Relaxed structures from a DFT study of SiCl3N(CH3)2 adsorbed on Mo/Si-terminated tetragonal MoSi2(110)

They can include metastable forms and reference structures, such as a clean host or a free molecule. Learned potentials proposed many of the starting structures, and made any amorphous part.

A slab (C2Cl3H6Mo28NSi57), relaxed in rev-vdW-DF2 with the first 42 atoms held:
97
Lattice="12.0174 0 0 -6.0044 10.4182 0 0 0 25" pbc="T T F"
Si 10.746 0.245 6
Mo 8.155 0.744 6
Si 5.564 1.243 6
Si 3.021 1.733 6
Mo 0.43 2.232 6
Si 9.857 2.732 6
Si 7.314 3.222 6
Mo 4.723 3.721 6
Si 2.132 4.22 6
Si -0.411 4.71 6
Mo -3.002 5.209 6
Si 6.424 5.708 6
Si 3.881 6.198 6
Mo 1.29 6.697 6
Si -1.301 7.197 6
Si -3.844 7.686 6
Mo 5.583 8.186 6
Si 2.992 8.685 6
Si 0.449 9.175 6
Mo -2.142 9.674 6
Si -4.733 10.173 6
Mo 0 0 8.274
Si 9.426 0.499 8.274
Si 6.884 0.989 8.274
Mo 4.293 1.488 8.274
Si 1.702 1.988 8.274
Si -0.841 2.477 8.274
Mo 8.585 2.977 8.274
Si 5.994 3.476 8.274
Si 3.451 3.966 8.274
Mo 0.86 4.465 8.274
Si -1.731 4.964 8.274
Si 7.744 5.454 8.274
Mo 5.153 5.953 8.274
Si 2.562 6.452 8.274
Si 0.019 6.942 8.274
Mo -2.572 7.441 8.274
Si 6.854 7.941 8.274
Si 4.312 8.431 8.274
Mo 1.721 8.93 8.274
Si -0.871 9.429 8.274
Si -3.413 9.919 8.274
Si 10.754 0.243 10.55
Mo 0.429 2.232 10.515
Mo 4.718 3.713 10.511
Mo 9.019 5.195 10.53
Mo 1.295 6.7 10.515
Mo 5.591 8.188 10.509
Mo -2.14 9.689 10.524
Mo 8.15 0.747 10.555
Si 5.554 1.245 10.585
Si 3.008 1.738 10.569
Si 9.855 2.736 10.59
Si 7.33 3.215 10.583
Si 2.134 4.22 10.559
Si -0.414 4.711 10.57
Si 6.43 5.709 10.558
Si 3.884 6.2 10.562
Si -1.296 7.195 10.559
Si -3.839 7.69 10.564
Si 2.995 8.675 10.575
Si 0.451 9.171 10.577
Si -4.727 10.174 10.569
Mo 0 -0.001 12.714
Si 5.985 3.505 12.742
Mo 0.868 4.468 12.707
Mo 5.161 5.943 12.71
Mo -2.56 7.451 12.706
Si 9.458 0.515 12.755
Mo 4.281 1.505 12.773
Si 1.669 1.986 12.836
Si -0.789 2.483 12.827
Mo 8.569 2.984 12.845
Si 3.469 4.002 12.806
Si -1.76 4.977 12.845
Si 7.774 5.487 12.815
Si 2.549 6.422 12.815
Si 0.044 6.921 12.817
Si 6.836 7.946 12.828
Si 4.355 8.417 12.805
Mo 1.746 8.89 12.771
Si -0.894 9.418 12.803
Si -3.387 9.913 12.83
Si 6.837 0.936 12.926
N 8.293 2.68 15.212
Si 7.101 1.228 15.29
Cl 4.734 1.831 15.27
Cl 2.044 9.378 15.251
H 10.009 1.428 15.487
H 6.758 4.151 15.481
H -1.724 3.176 15.729
H 8.426 4.724 15.776
C 9.58 2.353 15.895
C 7.733 3.878 15.907
H 9.422 2.227 16.979
H 7.608 3.676 16.983
Cl 6.937 1.01 17.398

A slab (C2Cl3H6Mo28NSi57), relaxed in rev-vdW-DF2 with the first 42 atoms held:
97
Lattice="12.0174 0 0 -6.0044 10.4182 0 0 0 25" pbc="T T F"
Si 10.746 0.245 6
Mo 8.155 0.744 6
Si 5.564 1.243 6
Si 3.021 1.733 6
Mo 0.43 2.232 6
Si 9.857 2.732 6
Si 7.314 3.222 6
Mo 4.723 3.721 6
Si 2.132 4.22 6
Si -0.411 4.71 6
Mo -3.002 5.209 6
Si 6.424 5.708 6
Si 3.881 6.198 6
Mo 1.29 6.697 6
Si -1.301 7.197 6
Si -3.844 7.686 6
Mo 5.583 8.186 6
Si 2.992 8.685 6
Si 0.449 9.175 6
Mo -2.142 9.674 6
Si -4.733 10.173 6
Mo 0 0 8.274
Si 9.426 0.499 8.274
Si 6.884 0.989 8.274
Mo 4.293 1.488 8.274
Si 1.702 1.988 8.274
Si -0.841 2.477 8.274
Mo 8.585 2.977 8.274
Si 5.994 3.476 8.274
Si 3.451 3.966 8.274
Mo 0.86 4.465 8.274
Si -1.731 4.964 8.274
Si 7.744 5.454 8.274
Mo 5.153 5.953 8.274
Si 2.562 6.452 8.274
Si 0.019 6.942 8.274
Mo -2.572 7.441 8.274
Si 6.854 7.941 8.274
Si 4.312 8.431 8.274
Mo 1.721 8.93 8.274
Si -0.871 9.429 8.274
Si -3.413 9.919 8.274
Mo 8.155 0.744 10.518
Mo 0.429 2.227 10.529
Mo 4.722 3.719 10.517
Mo 9.014 5.209 10.514
Mo 1.289 6.691 10.524
Mo 5.585 8.199 10.53
Mo -2.14 9.674 10.516
Si 10.744 0.245 10.576
Si 5.568 1.242 10.57
Si 3.026 1.733 10.562
Si 9.852 2.732 10.563
Si 7.311 3.223 10.569
Si 2.136 4.221 10.564
Si -0.415 4.712 10.565
Si 6.424 5.709 10.568
Si 3.882 6.199 10.569
Si -1.301 7.196 10.57
Si -3.842 7.687 10.568
Si 2.99 8.685 10.569
Si 0.449 9.173 10.571
Si -4.73 10.172 10.573
Mo 4.295 1.489 12.719
Mo 8.584 2.979 12.718
Mo 0.857 4.457 12.729
Mo 5.153 5.958 12.721
Mo -2.574 7.441 12.723
Mo 1.721 8.924 12.724
Mo 0.007 0.016 12.769
Si 9.384 0.501 12.826
Si 6.91 0.985 12.834
Si 1.694 1.998 12.787
Si -0.834 2.487 12.794
Si 5.972 3.481 12.828
Si 3.485 3.967 12.823
Si -1.763 4.971 12.816
Si 7.765 5.451 12.831
Si 2.54 6.459 12.832
Si 0.04 6.948 12.827
Si 6.834 7.921 12.819
Si 4.328 8.413 12.824
Si -0.894 9.431 12.832
Si -3.375 9.913 12.815
H 0.447 4.428 14.888
Cl 5.908 10.26 15.451
H -1.744 3.483 15.635
H 1.961 3.859 15.727
C 0.894 4.062 15.863
Cl 2.826 1.326 16.24
N 0.173 2.898 16.323
Si 0.816 1.358 16.594
C -1.253 3.132 16.561
H 0.77 4.91 16.56
H 10.262 2.208 16.881
H -1.394 3.894 17.346
Cl 0.436 0.711 18.505

A slab (C2Cl3H6Mo28NSi57), relaxed in rev-vdW-DF2 with the first 42 atoms held:
97
Lattice="12.0174 0 0 -6.0044 10.4182 0 0 0 25" pbc="T T F"
Si 10.746 0.245 6
Mo 8.155 0.744 6
Si 5.564 1.243 6
Si 3.021 1.733 6
Mo 0.43 2.232 6
Si 9.857 2.732 6
Si 7.314 3.222 6
Mo 4.723 3.721 6
Si 2.132 4.22 6
Si -0.411 4.71 6
Mo -3.002 5.209 6
Si 6.424 5.708 6
Si 3.881 6.198 6
Mo 1.29 6.697 6
Si -1.301 7.197 6
Si -3.844 7.686 6
Mo 5.583 8.186 6
Si 2.992 8.685 6
Si 0.449 9.175 6
Mo -2.142 9.674 6
Si -4.733 10.173 6
Mo 0 0 8.274
Si 9.426 0.499 8.274
Si 6.884 0.989 8.274
Mo 4.293 1.488 8.274
Si 1.702 1.988 8.274
Si -0.841 2.477 8.274
Mo 8.585 2.977 8.274
Si 5.994 3.476 8.274
Si 3.451 3.966 8.274
Mo 0.86 4.465 8.274
Si -1.731 4.964 8.274
Si 7.744 5.454 8.274
Mo 5.153 5.953 8.274
Si 2.562 6.452 8.274
Si 0.019 6.942 8.274
Mo -2.572 7.441 8.274
Si 6.854 7.941 8.274
Si 4.312 8.431 8.274
Mo 1.721 8.93 8.274
Si -0.871 9.429 8.274
Si -3.413 9.919 8.274
Mo 8.156 0.749 10.529
Mo 0.43 2.232 10.518
Mo 4.721 3.72 10.516
Mo 9.013 5.196 10.53
Mo 1.292 6.704 10.524
Mo 5.584 8.186 10.514
Mo -2.142 9.676 10.517
Si 10.751 0.245 10.563
Si 5.559 1.244 10.562
Si 3.017 1.734 10.57
Si 9.859 2.732 10.576
Si 7.311 3.222 10.573
Si 2.132 4.222 10.571
Si -0.409 4.71 10.569
Si 6.423 5.708 10.568
Si 3.882 6.198 10.57
Si -1.302 7.196 10.569
Si -3.843 7.686 10.568
Si 2.995 8.683 10.565
Si 0.444 9.173 10.564
Si -4.731 10.172 10.569
Mo 4.29 1.488 12.719
Mo 0.86 4.471 12.724
Mo 5.154 5.954 12.723
Mo -2.572 7.437 12.721
Mo 1.724 8.937 12.729
Mo -6.004 10.416 12.718
Si 9.419 0.489 12.794
Si 6.891 0.978 12.787
Si 1.675 1.992 12.834
Si -0.799 2.475 12.826
Mo 8.577 2.96 12.769
Si 5.955 3.482 12.814
Si 3.475 3.963 12.832
Si -1.748 4.982 12.824
Si 7.764 5.474 12.819
Si 2.541 6.447 12.827
Si 0.041 6.936 12.832
Si 6.833 7.944 12.831
Si 4.344 8.424 12.817
Si -0.904 9.427 12.823
Si -3.391 9.914 12.828
H 2.128 8.968 14.888
Cl 8.682 3.132 15.452
H 4.317 9.92 15.64
H 0.612 9.531 15.726
C 1.679 9.331 15.863
Cl 5.747 1.646 16.232
N 8.401 0.078 16.328
Si 7.756 1.617 16.593
H 1.805 8.482 16.559
C 3.823 10.264 16.567
H 10.326 0.77 16.893
H 3.963 9.498 17.348
Cl 8.127 2.268 18.505

A slab (C2Cl3H6Mo28NSi57), relaxed in rev-vdW-DF2 with the first 42 atoms held:
97
Lattice="12.0174 0 0 -6.0044 10.4182 0 0 0 25" pbc="T T F"
Si 10.746 0.245 6
Mo 8.155 0.744 6
Si 5.564 1.243 6
Si 3.021 1.733 6
Mo 0.43 2.232 6
Si 9.857 2.732 6
Si 7.314 3.222 6
Mo 4.723 3.721 6
Si 2.132 4.22 6
Si -0.411 4.71 6
Mo -3.002 5.209 6
Si 6.424 5.708 6
Si 3.881 6.198 6
Mo 1.29 6.697 6
Si -1.301 7.197 6
Si -3.844 7.686 6
Mo 5.583 8.186 6
Si 2.992 8.685 6
Si 0.449 9.175 6
Mo -2.142 9.674 6
Si -4.733 10.173 6
Mo 0 0 8.274
Si 9.426 0.499 8.274
Si 6.884 0.989 8.274
Mo 4.293 1.488 8.274
Si 1.702 1.988 8.274
Si -0.841 2.477 8.274
Mo 8.585 2.977 8.274
Si 5.994 3.476 8.274
Si 3.451 3.966 8.274
Mo 0.86 4.465 8.274
Si -1.731 4.964 8.274
Si 7.744 5.454 8.274
Mo 5.153 5.953 8.274
Si 2.562 6.452 8.274
Si 0.019 6.942 8.274
Mo -2.572 7.441 8.274
Si 6.854 7.941 8.274
Si 4.312 8.431 8.274
Mo 1.721 8.93 8.274
Si -0.871 9.429 8.274
Si -3.413 9.919 8.274
Mo 8.153 0.732 10.528
Mo 0.429 2.231 10.515
Mo 4.724 3.728 10.522
Mo -3.002 5.211 10.516
Mo 1.292 6.709 10.527
Mo 5.583 8.181 10.52
Mo -2.143 9.673 10.518
Si 10.747 0.247 10.566
Si 5.562 1.244 10.568
Si 3.02 1.733 10.569
Si 9.856 2.732 10.567
Si 7.314 3.223 10.569
Si 2.13 4.218 10.565
Si -0.413 4.707 10.566
Si 6.428 5.707 10.568
Si 3.88 6.198 10.566
Si -1.302 7.197 10.568
Si -3.844 7.686 10.569
Si 2.992 8.685 10.569
Si 0.447 9.175 10.579
Si -4.731 10.175 10.568
Mo 4.293 1.492 12.721
Mo 8.585 2.975 12.72
Mo 0.858 4.464 12.717
Mo 5.15 5.955 12.734
Mo -2.572 7.439 12.722
Mo -6.004 10.416 12.718
Si 9.41 0.521 12.819
Si 6.904 1.01 12.82
Si 1.674 1.987 12.829
Si -0.816 2.476 12.828
Si 5.97 3.471 12.831
Si 3.469 3.953 12.817
Si -1.757 4.964 12.828
Si 7.772 5.452 12.828
Si 2.531 6.436 12.811
Si 0.027 6.917 12.817
Si 6.836 7.953 12.819
Si 4.338 8.438 12.795
Mo 1.722 8.929 12.774
Si -0.909 9.434 12.822
Si -3.388 9.918 12.832
H 4.831 5.751 14.928
Cl 1.474 8.991 15.456
H 2.546 5.057 15.647
H 5.587 7.192 15.738
C 4.904 6.349 15.885
N 3.586 6.786 16.29
Cl 4.642 9.69 16.344
C 2.646 5.69 16.546
H 5.338 5.646 16.62
Si 3.11 8.373 16.626
H 1.648 6.079 16.793
H 2.996 5.066 17.386
Cl 2.37 8.564 18.531

A slab (C2Cl3H6Mo28NSi57), relaxed in rev-vdW-DF2 with the first 42 atoms held:
97
Lattice="12.0174 0 0 -6.0044 10.4182 0 0 0 25" pbc="T T F"
Si 10.746 0.245 6
Mo 8.155 0.744 6
Si 5.564 1.243 6
Si 3.021 1.733 6
Mo 0.43 2.232 6
Si 9.857 2.732 6
Si 7.314 3.222 6
Mo 4.723 3.721 6
Si 2.132 4.22 6
Si -0.411 4.71 6
Mo -3.002 5.209 6
Si 6.424 5.708 6
Si 3.881 6.198 6
Mo 1.29 6.697 6
Si -1.301 7.197 6
Si -3.844 7.686 6
Mo 5.583 8.186 6
Si 2.992 8.685 6
Si 0.449 9.175 6
Mo -2.142 9.674 6
Si -4.733 10.173 6
Mo 0 0 8.274
Si 9.426 0.499 8.274
Si 6.884 0.989 8.274
Mo 4.293 1.488 8.274
Si 1.702 1.988 8.274
Si -0.841 2.477 8.274
Mo 8.585 2.977 8.274
Si 5.994 3.476 8.274
Si 3.451 3.966 8.274
Mo 0.86 4.465 8.274
Si -1.731 4.964 8.274
Si 7.744 5.454 8.274
Mo 5.153 5.953 8.274
Si 2.562 6.452 8.274
Si 0.019 6.942 8.274
Mo -2.572 7.441 8.274
Si 6.854 7.941 8.274
Si 4.312 8.431 8.274
Mo 1.721 8.93 8.274
Si -0.871 9.429 8.274
Si -3.413 9.919 8.274
Mo 8.155 0.746 10.514
Mo 0.434 2.244 10.524
Mo 4.724 3.722 10.515
Mo -3 5.208 10.524
Mo 1.288 6.685 10.525
Mo 5.581 8.183 10.516
Mo -2.142 9.676 10.517
Si 10.745 0.242 10.566
Si 5.566 1.243 10.568
Si 3.021 1.732 10.564
Si 9.854 2.731 10.562
Si 7.312 3.221 10.572
Si 2.126 4.221 10.579
Si -0.406 4.709 10.592
Si 6.428 5.708 10.571
Si 3.882 6.199 10.563
Si -1.303 7.198 10.564
Si -3.845 7.687 10.571
Si 2.992 8.687 10.566
Si 0.448 9.178 10.567
Si -4.734 10.17 10.567
Mo 4.291 1.494 12.717
Mo 8.585 2.97 12.72
Mo 5.15 5.951 12.718
Mo -2.572 7.447 12.72
Mo 1.719 8.931 12.715
Mo 6.009 10.417 12.715
Si 9.401 0.497 12.828
Si 6.906 0.991 12.825
Si 1.671 1.965 12.813
Si -0.83 2.456 12.794
Si 5.967 3.48 12.832
Si 3.477 3.966 12.783
Mo 0.869 4.464 12.813
Si -1.769 4.969 12.828
Si 7.768 5.449 12.841
Si 2.541 6.477 12.809
Si 0.039 6.964 12.798
Si 6.827 7.943 12.828
Si 4.332 8.43 12.828
Si -0.897 9.434 12.834
Si -3.392 9.917 12.831
H -1.209 3.608 15.472
H -0.814 5.944 15.471
N 0.714 4.485 15.599
H 0.111 2.434 15.703
H 0.818 6.619 15.706
Cl 3.024 2.38 16.039
C -0.26 3.424 15.997
Cl 3.593 5.707 16.029
C 0.141 5.806 15.998
Si 2.244 4.226 16.438
H -0.451 3.446 17.085
H -0.048 5.848 17.085
Cl 1.926 4.287 18.474
